Relaxed structures from a DFT study of these cases:
- an inhibitor layer of trichloro(propyl)silane (bound by Si(nPr)Cl3 + H* → SiC3H7Cl2* + HCl) on amorphous Al2O3 with 7.2 OH per nm²
- a full inhibitor layer of trichloro(propyl)silane (bound by Si(nPr)Cl3 + H* → SiC3H7Cl2* + HCl) on amorphous Al2O3 with 7.2 OH per nm²

They can include metastable forms and reference structures, such as a clean host or a free molecule. Learned potentials proposed many of the starting structures, and made any amorphous part.

A slab (Al36H14O61), relaxed in r2SCAN+rVV10 with the first 52 atoms held:
111
Lattice="10.3634 0 0 -0.0736 10.699 0 0 0 30" pbc="T T F"
H 0.559 4.656 6
H 9.607 0.713 6.199
H 5.632 10.403 6.731
O 0.467 5.129 6.829
O 9.748 10.666 6.761
H 9.216 6.821 7.071
O 5.081 10.394 7.52
H 5.85 3.325 7.611
H 1.074 0.032 7.696
O 8.667 6.339 7.703
O 9.895 2.857 7.856
O 7.309 9.059 7.923
O 7.394 1.112 8.008
O 5.21 2.731 8.013
O 2.407 3.369 8.13
Al 9.449 4.684 8.081
Al 1.776 5.05 8.104
O 2.843 6.349 8.106
Al 8.641 10.293 8.097
O 1.708 0.529 8.281
Al 1.059 2.227 8.485
Al 5.694 1.061 8.626
O 7.882 4.029 8.639
O 9.609 8.793 8.656
Al 8.473 2.212 8.85
Al 5.698 9.097 8.78
Al 8.071 7.672 8.858
O 3.776 9.044 9.201
Al 3.864 3.176 9.336
O 0.419 4.942 9.326
O 9.387 0.712 9.424
Al 3.141 7.388 9.432
O 4.031 1.361 9.509
O 6.329 7.542 9.528
Al 2.936 10.63 9.5
O 5.972 10.427 9.972
Al 6.879 4.149 10.114
O 0.801 2.328 10.245
O 5.134 4.168 10.174
Al 10.305 8.272 10.16
O 1.593 7.613 10.329
O 9.011 7.104 10.36
O 7.605 2.534 10.503
O 2.728 4.054 10.619
Al 0.226 0.58 10.739
O 4.096 6.629 10.674
Al 0.954 4.024 10.781
O 1.936 10.629 10.955
O 7.274 5.504 11.122
Al 5.875 6.843 11.183
O 9.971 9.604 11.252
Al 4.009 4.947 11.604
Al 5.877 10.121 11.641
Al 8.893 5.925 11.707
O 10.071 4.553 11.959
Al 8.004 1.817 12.092
Al 1.993 7.277 12.08
O 9.726 1.315 12.202
O 6.366 8.453 12.196
O 4.379 10.547 12.501
O 6.869 0.555 12.583
O 2.481 5.653 12.569
O 5.236 5.975 12.619
O 0.286 7.437 12.673
Al 2.546 10.4 12.684
O 4.493 3.603 12.809
Al 10.099 9.139 12.901
O 2.751 8.533 13.065
O 7.6 3.121 13.172
O 2.299 1.442 13.299
O 8.629 5.929 13.514
O 0.89 10.24 13.523
Al 0.371 1.226 13.715
Al 3.506 2.551 13.794
Al 6.013 3.343 13.813
Al 9.709 4.347 13.839
Al 7.074 8.516 13.875
Al 5.361 0.235 14.038
O 8.822 8.613 13.955
Al 2.262 5.398 14.302
Al 5.149 6.154 14.322
O 0.227 2.886 14.372
O 5.055 1.913 14.499
Al 9.959 7.05 14.457
O 0.563 5.525 14.551
H 1.624 3.345 14.84
O 2.585 3.716 14.806
O 6.502 7.153 14.805
O 6.62 9.993 14.793
O 9.425 0.838 14.945
O 6.039 4.727 14.934
O 3.505 6.555 14.884
Al 2.855 8.345 14.931
O 3.891 9.994 14.91
Al 7.66 5.629 15.105
O 1 8.051 15.178
O 8.651 4.153 15.353
Al 8.024 10.673 15.689
Al 9.256 2.518 15.791
O 8.863 6.762 15.943
H 3.924 10.041 15.883
H 0.886 8.287 16.108
O 7.602 1.616 16.288
H 8.563 7.603 16.345
O 3.03 8.59 16.693
O 8.396 9.425 16.839
H 7.045 1.87 17.023
O 10.101 2.55 17.293
H 3.145 7.834 17.267
H 0.511 2.021 17.474
H 8.899 9.638 17.625

A slab (Al36C6Cl4H26O61Si2), relaxed in r2SCAN+rVV10 with the first 52 atoms held:
135
Lattice="10.3634 0 0 -0.0736 10.699 0 0 0 30" pbc="T T F"
H 0.559 4.656 6
H 9.607 0.713 6.199
H 5.632 10.403 6.731
O 0.467 5.129 6.829
O 9.748 10.666 6.761
H 9.216 6.821 7.071
O 5.081 10.394 7.52
H 5.85 3.325 7.611
H 1.074 0.032 7.696
O 8.667 6.339 7.703
O 9.895 2.857 7.856
O 7.309 9.059 7.923
O 7.394 1.112 8.008
O 5.21 2.731 8.013
O 2.407 3.369 8.13
Al 9.449 4.684 8.081
Al 1.776 5.05 8.104
O 2.843 6.349 8.106
Al 8.641 10.293 8.097
O 1.708 0.529 8.281
Al 1.059 2.227 8.485
Al 5.694 1.061 8.626
O 7.882 4.029 8.639
O 9.609 8.793 8.656
Al 8.473 2.212 8.85
Al 5.698 9.097 8.78
Al 8.071 7.672 8.858
O 3.776 9.044 9.201
Al 3.864 3.176 9.336
O 0.419 4.942 9.326
O 9.387 0.712 9.424
Al 3.141 7.388 9.432
O 4.031 1.361 9.509
O 6.329 7.542 9.528
Al 2.936 10.63 9.5
O 5.972 10.427 9.972
Al 6.879 4.149 10.114
O 0.801 2.328 10.245
O 5.134 4.168 10.174
Al 10.305 8.272 10.16
O 1.593 7.613 10.329
O 9.011 7.104 10.36
O 7.605 2.534 10.503
O 2.728 4.054 10.619
Al 0.226 0.58 10.739
O 4.096 6.629 10.674
Al 0.954 4.024 10.781
O 1.936 10.629 10.955
O 7.274 5.504 11.122
Al 5.875 6.843 11.183
O 9.971 9.604 11.252
Al 4.009 4.947 11.604
Al 5.881 10.115 11.635
Al 8.891 5.924 11.706
O 10.07 4.552 11.962
Al 8.008 1.815 12.092
Al 1.997 7.283 12.079
O 9.729 1.309 12.213
O 6.375 8.451 12.187
O 4.381 10.546 12.485
O 6.866 0.556 12.577
O 2.476 5.657 12.563
O 5.237 5.973 12.619
O 0.294 7.45 12.687
Al 2.547 10.407 12.689
O 4.495 3.596 12.8
Al 10.101 9.15 12.903
O 2.753 8.538 13.064
O 7.606 3.11 13.183
O 2.292 1.452 13.285
O 8.632 5.938 13.512
O 0.895 10.24 13.535
Al 0.375 1.222 13.737
Al 3.504 2.548 13.792
Al 6.011 3.35 13.803
Al 9.707 4.357 13.843
Al 7.08 8.517 13.866
Al 5.369 0.246 14.01
O 8.829 8.631 13.967
Al 2.262 5.416 14.299
Al 5.149 6.156 14.324
O 0.194 2.881 14.397
O 5.058 1.912 14.493
Al 9.969 7.059 14.461
O 0.562 5.531 14.553
H 1.644 3.355 14.847
O 2.587 3.733 14.767
O 6.506 7.157 14.791
O 6.601 9.989 14.771
O 6.04 4.729 14.927
O 3.506 6.576 14.857
Al 2.86 8.349 14.925
O 3.853 10.006 14.885
O 9.411 0.822 14.962
Al 7.653 5.649 15.108
O 1.021 8.059 15.212
O 8.633 4.167 15.353
Al 9.184 2.51 15.748
Al 8.011 10.638 15.691
H 3.822 10.265 15.818
O 8.872 6.773 15.938
H 0.869 8.249 16.146
O 7.584 1.592 16.279
H 8.588 7.627 16.331
O 3.064 8.455 16.715
O 8.433 9.397 16.837
Cl 2.322 1.268 16.945
H 6.889 1.882 16.871
O 10.023 2.554 17.277
H 7.857 9.305 17.6
Si 1.048 2.548 18.017
Cl 1.954 4.41 17.969
Cl 5.213 6.7 17.964
Si 3.959 8.35 18.006
Cl 5.264 10.001 18.074
H 3.775 2.136 19.403
H 2.332 7.468 19.542
H 2.332 9.222 19.528
C 2.991 8.345 19.578
H 0.793 0.891 19.746
C 0.936 1.979 19.778
H -0.013 2.394 20.139
H 3.354 0.659 20.261
C 3.418 1.746 20.359
C 2.071 2.345 20.74
H 2.159 3.434 20.792
H 4.415 7.454 20.927
C 3.797 8.355 20.878
H 4.49 9.202 20.872
H 4.174 1.97 21.113
H 1.797 2.01 21.745
H 2.213 7.59 22.148
C 2.902 8.437 22.108
H 2.303 9.351 22.091
H 3.488 8.438 23.029
